Relaxed structures: amorphous Al70Si30 oxynitride with 32% N

A learned potential made each cell by melting and quenching, and DFT then relaxed it at 0 K.

A cell of the glass, with its volume free (Al28N18O39Si12), relaxed in r2SCAN+rVV10:
97
Lattice="10.1408 0 0 0 10.1408 0 0 0 10.1408" pbc="T T T"
Si 2.628 0.128 0.217
O 5.479 2.282 0.151
O 6.653 4.899 0.205
Al 9.912 9.697 0.322
N 1.102 0.759 0.54
Al 8.466 4.301 0.61
O 5.559 7.327 0.629
Al 1.259 2.541 0.712
O 4.053 4.991 1.239
O 9.828 3.093 1.329
Al 5.597 5.717 1.343
N 3.741 0.122 1.521
Al 6.593 2.338 1.493
Al 5.118 8.88 1.499
O 8.801 9 1.528
N 1.379 5.316 1.608
O 8.898 5.996 1.573
O 7.919 1.21 1.988
O 2.638 2.926 1.988
O 7.48 3.767 2.231
Si 2.835 4.657 2.224
O 1.429 9.008 2.433
Al 3.81 1.654 2.573
Si 0.033 5.63 2.616
Si 7.799 9.772 2.572
O 3.896 7.979 2.712
Al 8.871 2.789 2.816
Si 2.944 9.365 2.795
O 5.414 2.321 2.854
N 6.215 9.337 2.906
O 5.941 5.98 3.092
N 9.545 4.381 3.676
O 0.186 6.937 3.67
Al 0.288 8.727 3.668
N 3.243 5.14 3.844
Al 7.451 5.159 3.823
N 3.359 0.448 3.975
Al 4.398 6.619 3.999
N 8.766 9.543 4.066
O 8.004 2.017 4.297
Al 6.099 2.521 4.497
Al 5.149 9.582 4.521
O 1.954 3.003 4.618
O 8.101 6.535 4.75
O 0.116 1.656 5.048
O 6.842 4.049 5.049
O 1.245 9.432 5.01
Si 8.833 0.834 5.075
Al 1.947 1.099 5.143
Al 0.261 3.54 5.114
Si 3.182 3.987 5.096
O 5.863 0.955 5.237
N 4.02 8.065 5.287
Al 7.944 8.211 5.275
O 4.621 3.286 5.358
Al 9.821 6.419 5.477
O 1.453 6.784 5.856
Al 2.276 8.304 5.911
O 5.257 5.983 5.969
N 6.385 8.65 5.988
N 10.079 4.814 6.435
O 8.28 0.313 6.494
Al 5.742 4.352 6.523
Si 5.184 7.547 6.483
O 9.253 7.917 6.472
Al 6.417 0.232 6.727
O 2.743 4.351 6.651
N 2.532 1.556 6.783
Al 1.57 5.566 7.099
O 4.795 0.05 7.506
N 2.275 8.952 7.595
Si 3.128 0.28 7.663
O 7.103 4.32 7.724
O 9.208 2.572 7.762
Al 8.92 4.327 7.792
Al 3.01 2.887 8.046
O 4.75 3.572 8.032
O 5.078 7.522 8.121
Al 8.982 8.691 8.084
O 6.732 1.331 8.16
Si 8.278 1.68 8.684
N 1.998 6.279 8.684
Si 1.803 7.932 8.903
N 7.691 7.715 8.985
O 8.887 0.221 9.086
Al 5.214 0.888 9.169
N 3.361 1.098 9.176
Al 6.138 3.657 9.16
Si 6.101 7.961 9.322
O 1.847 3.499 9.413
N 9.471 5.123 9.39
N 0.134 8.18 9.402
Al 1.196 5.148 9.845
O 7.818 2.728 9.907
Al 8.997 6.851 9.962
O 5.762 9.507 9.951
O 2.695 8.638 10.097

A cell of the glass, with its volume free (Al29N19O39Si12), relaxed in r2SCAN+rVV10:
99
Lattice="10.2421 0 0 0 10.2421 0 0 0 10.2421" pbc="T T T"
O 2.159 8.448 0.022
Si 9.74 2.077 0.07
N 7.081 9.6 0.101
Al 9.566 6.204 0.255
Si 6.178 8.017 0.319
N 4.625 8.824 0.262
Al 9.009 9.544 0.335
O 5.951 2.151 0.781
O 0.805 2.492 0.922
Al 4.214 2.584 1.144
Si 7.141 3.303 1.075
N 8.482 2.307 1.159
Si 3.26 8.247 1.227
Al 5.914 0.351 1.264
Al 2.208 5.152 1.35
Al 4.872 5.465 1.593
O 3.328 6.621 1.57
N 8.964 5.66 1.811
O 4.324 0.919 1.934
N 3.631 4.104 1.88
N 6.118 7.224 1.896
O 9.316 10.124 1.931
N 6.406 4.336 2.202
Si 0.901 2.747 2.541
Al 8.77 1.344 2.747
Al 7.391 5.961 2.681
N 2.903 9.037 2.669
N 1.322 4.371 2.847
O 6.529 10.152 2.931
Si 3.219 0.411 3.042
N 2.205 1.762 3.053
Al 10.234 5.606 3.108
O 0.731 7.117 3.373
Al 6.524 8.393 3.378
Al 3.046 3.465 3.572
N 10.064 2.257 3.8
O 7.906 7.425 3.802
N 7.488 2.419 3.864
Si 6.189 3.647 3.919
O 4.683 3.026 3.953
Al 1.78 8.307 3.983
O 6.522 5.333 4.317
O 0.818 9.847 4.405
Al 6.896 0.809 4.544
O 9.288 5.162 4.632
O 3.463 0.318 4.687
Al 1.263 1.382 4.763
Al 8.914 3.365 4.821
O 8.423 0.015 4.871
O 5.845 8.784 5.003
Al 8.754 6.809 5.182
O 2.19 2.86 5.304
Si 9.808 9.737 5.501
O 6.273 3.523 5.678
N 2.395 7.759 5.668
Al 4.643 9.912 5.756
O 5.83 0.978 5.933
N 9.779 8.095 5.998
Al 6.269 5.258 6.154
O 3.353 4.915 6.252
O 5.182 6.627 6.398
N 0.264 0.72 6.59
O 8.977 3.341 6.634
Al 3.47 6.611 6.623
O 7.609 6.644 6.568
Si 1.026 7.618 6.628
Al 6.212 8.025 6.648
Si 2.72 3.536 6.674
Al 5.976 2.453 7.064
O 3.935 2.527 7.28
O 4.792 9.072 7.323
O 1.047 6.191 7.471
Al 9.342 1.811 7.577
O 7.445 8.936 7.646
O 1.601 3.526 7.813
N 6.378 4.405 7.824
O 7.585 1.625 7.89
O 1.083 8.531 8.039
Al 0.982 0.023 8.229
Al 8.16 4.055 8.25
O 3.311 7.156 8.346
Al 8.202 7.333 8.324
O 2.807 0.237 8.397
Al 0.591 4.76 8.53
Al 6.87 0.108 8.588
O 5.343 1.081 8.58
Si 3.796 1.553 8.628
O 9.08 5.611 8.644
Al 3.756 8.828 8.805
O 9.621 3.156 8.993
Al 1.708 7.138 9.142
Si 6.141 5.281 9.255
N 6.65 6.919 9.301
N 9.867 0.624 9.372
O 9.267 7.885 9.807
O 3.352 2.303 9.919
O 7.345 4.251 9.986
O 4.818 5.144 10.094
N 1.113 5.654 10.116

A cell of the glass, with its volume free (Al28N18O39Si12), relaxed in r2SCAN+rVV10:
97
Lattice="10.2862 0 0 0 10.2862 0 0 0 10.2862" pbc="T T T"
Si 8.699 0.645 0.239
O 7.533 9.637 0.277
Al 6.942 4.235 0.437
Al 3.331 8.576 0.393
Al 0.569 7.528 0.484
O 10.219 0.281 0.592
N 5.553 5.51 0.587
O 8.593 3.919 0.787
Al 2.134 3.158 1.042
Al 4.544 4.053 1.105
O 9.981 6.072 1.081
O 4.795 0.943 1.446
N 4.942 8.263 1.357
O 8.121 1.56 1.495
O 6.045 3.199 1.611
Al 6.787 8.87 1.67
O 2.701 9.668 1.668
Si 5.672 6.725 1.78
Al 1.041 10.275 1.927
N 7.256 7.206 2.116
Al 6.383 1.527 2.196
O 1.812 1.871 2.164
O 3.129 4.457 2.192
O 0.497 8.414 2.158
Al 8.721 6.251 2.334
Al 4.395 9.768 2.452
Al 8.577 3.024 2.575
N 6.323 10.091 2.915
O 8.226 4.733 3.147
O 4.966 6.043 3.232
Si 3.327 5.63 3.408
O 0.238 0.478 3.483
O 10.196 3.362 3.475
N 2.449 7.021 3.616
Si 0.888 7.654 3.611
Al 1.029 2.049 3.721
O 9.92 6.536 3.696
N 7.475 1.986 3.917
O 3.758 9.693 4.106
Si 7.026 0.277 4.364
Al 9.597 4.862 4.368
O 3.766 1.914 4.93
O 7.829 9.181 4.855
N 3.42 4.982 5.011
N 1.045 8.62 5.052
Al 0.258 0.005 5.198
O 5.746 4.105 5.219
Al 3.033 8.324 5.201
Al 7.247 3.211 5.305
Al 5.236 5.825 5.295
Si 4.222 0.416 5.362
O 5.838 0.484 5.476
O 1.2 1.63 5.471
O 4.756 7.615 5.574
O 8.471 4.464 5.704
O 0.56 5.02 5.688
Al 4.161 3.36 5.806
Si 2.135 5.243 6.167
N 9.312 0.057 6.506
Si 8.283 8.983 6.457
N 3.497 9.759 6.557
O 7.399 2.321 6.816
Al 0.712 7.95 6.831
O 6.001 6.193 6.945
N 2.159 6.741 6.938
Si 1.354 2.412 6.981
N 2.427 3.748 6.986
Al 9.636 4.485 7.03
N 9.155 7.557 6.962
Si 5.537 7.838 7.09
Al 8.913 1.535 7.446
O 4.777 2.883 7.435
N 6.803 8.955 7.413
N 10.135 2.843 7.477
O 1.314 9.162 7.938
Si 2.597 10.095 7.942
O 2.185 1.405 7.97
Al 6.334 2.438 8.197
O 4.612 7.698 8.436
Al 3.521 3.6 8.493
O 4.025 5.269 8.633
O 9.55 5.422 8.564
Al 3.037 6.762 8.585
Si 8.797 7.003 8.56
Al 5.803 5.738 8.834
Al 6.893 10.073 8.887
O 5.599 1.009 9.035
N 8.167 1.153 9.023
O 6.558 3.985 9.033
O 7.338 6.623 9.123
O 3.345 10.017 9.458
O 9.627 7.911 9.591
Al 4.217 1.175 10.113
N 2.242 7.276 10.129
N 3.622 2.921 10.223
Al 9.907 4.719 10.224
O 1.033 3.825 10.265

A cell of the glass, with its volume free (Al29N19O39Si12), relaxed in r2SCAN+rVV10:
99
Lattice="10.2881 0 0 0 10.2881 0 0 0 10.2881" pbc="T T T"
N 3.54 0.207 0.007
O 4.954 4.33 0.173
Si 8.694 1.614 0.282
O 9.025 3.13 0.523
Al 6.057 2.58 0.607
Al 9.993 9.263 0.78
O 9.903 0.707 0.859
N 7.208 1.129 0.903
O 1.997 2.005 1.163
N 8.59 5.816 1.184
O 8.19 8.789 1.192
O 5.933 6.667 1.288
Si 3.386 1.084 1.435
O 1.533 5.303 1.369
Al 5.594 5.017 1.636
O 5.589 9.277 1.599
O 3.309 7.576 1.661
O 4.596 2.205 1.779
O 6.801 3.745 1.782
Al 7.593 7.15 1.801
Al 8.603 4.123 1.933
O 0.707 8.691 2.126
Al 7.07 10.133 2.17
Al 5.057 7.754 2.414
Al 0.918 2.162 2.661
O 3.284 0.285 2.81
O 4.4 4.954 2.837
N 10.083 3.642 3.049
Al 1.354 4.698 2.973
Al 2.412 7.584 3.23
Al 4.177 3.325 3.314
O 6.805 7.548 3.347
O 0.291 0.727 3.436
N 2.339 3.15 3.583
Si 0.494 9.449 3.6
O 7.226 0.002 3.863
O 4.106 7.67 3.9
O 7.511 4.905 4
O 1.558 6.173 3.984
O 9.577 8.598 4.307
Al 3.301 0.007 4.519
N 1.909 9.032 4.457
Al 7.037 6.47 4.703
Al 9.791 3.253 4.888
N 8.193 2.412 5.003
N 5.342 3.355 4.965
Si 7.064 3.635 4.954
Al 7.839 0.66 5.331
Si 2.282 2.862 5.349
O 5.355 6.21 5.333
O 4.62 9.4 5.448
N 3.34 1.509 5.552
Si 4.546 7.689 5.563
O 0.776 2.365 5.701
O 10.03 4.808 5.832
Al 1.334 5.721 5.785
Al 5.036 1.832 5.928
Si 9.305 8.162 5.874
N 2.693 4.421 6.041
N 8.113 7.02 6.046
Al 4.482 4.834 6.091
Al 1.844 8.491 6.193
O 3.119 7.287 6.294
O 7.202 4.368 6.442
O 9.042 9.823 6.462
N 0.444 7.374 6.624
N 6.428 0.873 6.682
Al 8.687 5.429 6.831
O 5.561 7.91 7.01
Al 5.377 9.652 7.204
O 1.358 9.636 7.424
O 3.808 9.984 7.861
Al 10.078 0.182 8.027
N 5.096 5.163 7.97
Al 6.744 4.101 8.183
Si 6.941 1.15 8.37
Al 5.804 6.909 8.454
Al 0.533 7.843 8.508
N 8.292 4.933 8.556
O 8.655 1.261 8.742
Si 2.537 10.066 8.841
O 3.31 3.092 8.928
N 6.451 9.847 8.911
O 1.311 0.982 8.958
N 6.276 2.544 8.99
Si 4.02 4.499 9.151
N 9.647 9.077 9.217
O 7.44 7.187 9.32
O 2.056 8.461 9.392
O 0.87 3.829 9.495
O 2.818 5.713 9.527
N 0.119 6.412 9.523
O 4.723 7.824 9.567
Al 7.872 8.871 9.55
Al 1.865 2.471 9.687
Si 8.746 5.938 9.789
Si 1.186 5.251 10.098
Al 3.174 7.367 10.237
Al 5.096 9.53 10.163

A cell of the glass, with its volume free (Al29N19O41Si13), relaxed in r2SCAN+rVV10:
102
Lattice="10.3869 0 0 0 10.3869 0 0 0 10.3869" pbc="T T T"
N 5.913 9.097 0.099
O 3.397 7.97 0.166
O 2.946 5.316 0.273
N 8.604 2.246 0.708
Al 2.108 6.928 0.913
O 0.783 3.719 1.051
N 6.154 1.258 1.151
Si 4.786 8.326 1.161
Si 5.546 2.971 1.301
O 5.088 6.661 1.275
Al 1.958 10.106 1.271
O 8.529 10.003 1.433
O 8.586 5.006 1.454
Si 9.361 6.483 1.514
O 3.715 9.909 1.541
Si 7.852 1.062 1.649
Al 9.517 3.461 1.632
O 0.589 6.147 1.606
O 0.858 8.878 1.738
Al 2.246 2.786 1.795
O 4.061 2.455 1.977
Al 4.673 0.773 2.272
O 1.539 1.197 2.363
Al 9.632 9.106 2.439
O 6.256 3.778 2.488
O 2.628 6.797 2.733
O 9.048 7.467 2.736
O 5.076 8.284 2.879
Al 1.363 5.643 3.116
O 7.71 1.264 3.272
O 9.914 2.861 3.277
O 2.212 4.039 3.286
Al 4.14 6.916 3.636
Al 0.328 1.266 3.741
N 5.107 0.475 3.907
Si 6.147 4.566 3.933
O 7.368 5.62 3.979
N 9.66 10.117 4.09
N 4.542 5.179 4.161
O 0.005 5.368 4.154
Al 5.428 9.168 4.396
Si 7.979 0.303 4.567
Si 3.322 4.068 4.62
Al 10.231 3.708 4.843
Al 8.821 5.937 4.874
O 6.316 3.461 5.077
N 7.101 9.342 5.089
Si 4.256 1.03 5.188
N 3.475 2.533 5.2
O 1.301 8.202 5.208
N 4.073 8.007 5.279
N 2.765 0.116 5.411
N 0.444 2.064 5.507
Al 10.141 8.911 5.49
O 9.034 7.515 5.614
O 2.29 4.706 5.82
Si 2.647 8.882 5.8
N 8.064 1.423 5.978
Al 2.12 1.651 6.141
N 9.031 4.409 6.1
Al 7.549 3.3 6.209
Al 7.448 7.984 6.248
O 6.369 6.662 6.397
O 5.169 0.769 6.499
Si 9.681 1.38 6.632
Al 4.731 7.031 6.766
N 9.991 10.123 7.01
Al 6.614 1.085 7.303
Si 2.707 4.755 7.433
O 2.27 8.819 7.529
O 1.913 1.228 7.83
O 6.692 2.89 7.77
Al 9.788 4.746 7.792
N 3.478 6.156 7.832
O 3.639 3.509 7.939
O 9.93 6.488 7.917
O 9.609 2.255 8.011
O 7.599 8.467 7.977
O 4.785 8.224 8.134
O 1.239 4.416 8.302
Al 1.114 10 8.292
Al 8.709 9.735 8.435
Al 5.13 2.989 8.719
Al 3.074 7.719 8.74
N 7.458 0.635 8.955
O 8.642 4.271 9.114
Al 6.254 7.969 9.056
N 4.791 1.211 9.159
Al 2.978 1.29 9.245
O 10.143 9.005 9.174
Al 8.357 2.424 9.284
Si 10.176 7.345 9.251
O 6.318 6.237 9.461
O 1.372 7.156 9.64
O 1.936 10.36 9.906
Si 5.987 0.352 9.986
Al 1.792 4.123 10.011
Al 7.799 5.474 10.098
O 2.556 2.584 10.349
N 5.546 3.873 10.284
N 8.962 6.937 10.341
Al 4.785 5.547 10.362
